Relaxed structures: AlN/Al0.875Ga0.125N on AlN(0001)

Each layer is strained to the substrate's lattice, and an alloy is one quasirandom cell.

A superlattice of the two layers (Al45Ga3N48), relaxed in r2SCAN:
96
Lattice="6.204 0 0 -3.102 5.3728 0 0 0 29.9364" pbc="T T T"
N -0.001 1.791 0.626
N 3.103 1.791 0.626
N -1.551 4.476 0.627
N 1.551 4.477 0.684
Al 1.551 0.895 1.219
Al 4.653 0.902 1.231
Al -0.006 3.578 1.231
Al 3.108 3.578 1.231
N 1.551 0.896 3.119
N 4.653 0.899 3.126
N -0.003 3.58 3.125
N 3.105 3.58 3.125
Al 0.001 1.79 3.715
Al 3.101 1.79 3.715
Al -1.551 4.478 3.715
Al 1.551 4.477 3.708
N 0.001 1.79 5.61
N 3.101 1.79 5.61
N -1.551 4.478 5.609
N 1.551 4.477 5.605
Al 1.551 0.895 6.2
Al 4.653 0.895 6.197
Al 0 3.582 6.197
Al 3.102 3.582 6.197
N 1.551 0.895 8.094
N 4.653 0.895 8.092
N 0 3.582 8.092
N 3.102 3.582 8.092
Al 0 1.791 8.681
Al 3.102 1.791 8.681
Al -1.551 4.477 8.682
Al 1.551 4.477 8.682
N -0.001 1.791 10.576
N 3.103 1.791 10.576
N -1.551 4.477 10.576
N 1.551 4.477 10.576
Al 1.551 0.896 11.164
Al 4.653 0.895 11.167
Al 0 3.582 11.167
Al 3.102 3.582 11.167
N 1.551 0.896 13.058
N 4.653 0.895 13.062
N 0.001 3.582 13.062
N 3.101 3.582 13.062
Al -1.551 4.479 13.65
Al 0.001 1.79 13.651
Al 3.101 1.79 13.651
Al 1.551 4.478 13.655
N 0.002 1.79 15.546
N 3.1 1.79 15.546
N -1.551 4.48 15.542
N 1.551 4.478 15.554
Al 1.551 0.894 16.143
Al 4.653 0.899 16.139
Al -0.004 3.581 16.135
Al 3.106 3.581 16.135
N 1.551 0.893 18.046
N 4.653 0.935 18.035
N -0.037 3.563 18.027
N 3.139 3.563 18.027
Al 0.004 1.793 18.64
Al 3.098 1.793 18.64
Al -1.551 4.478 18.649
Ga 1.551 4.474 18.649
N 0.034 1.812 20.538
N 3.068 1.812 20.538
N 1.551 4.439 20.6
N -1.551 4.477 20.559
Al 1.551 0.895 21.155
Ga 4.653 0.904 21.175
Al -0.007 3.579 21.17
Al 3.109 3.579 21.17
N 1.551 0.896 23.058
N 4.653 0.898 23.131
N -0.003 3.579 23.07
N 3.104 3.579 23.07
Al 0.008 1.793 23.674
Al 3.094 1.793 23.674
Al -1.551 4.479 23.663
Al 1.551 4.469 23.672
N 0.006 1.791 25.567
N 3.096 1.791 25.567
N -1.551 4.481 25.56
N 1.551 4.473 25.572
Al 4.653 0.898 26.148
Al 1.551 0.895 26.167
Al -0.003 3.581 26.156
Al 3.105 3.581 26.156
N 4.653 0.936 28.043
N -0.036 3.562 28.048
N 3.138 3.562 28.048
N 1.551 0.895 28.07
Al 0 1.79 28.661
Al 3.102 1.79 28.661
Al -1.551 4.478 28.664
Ga 1.551 4.478 28.666
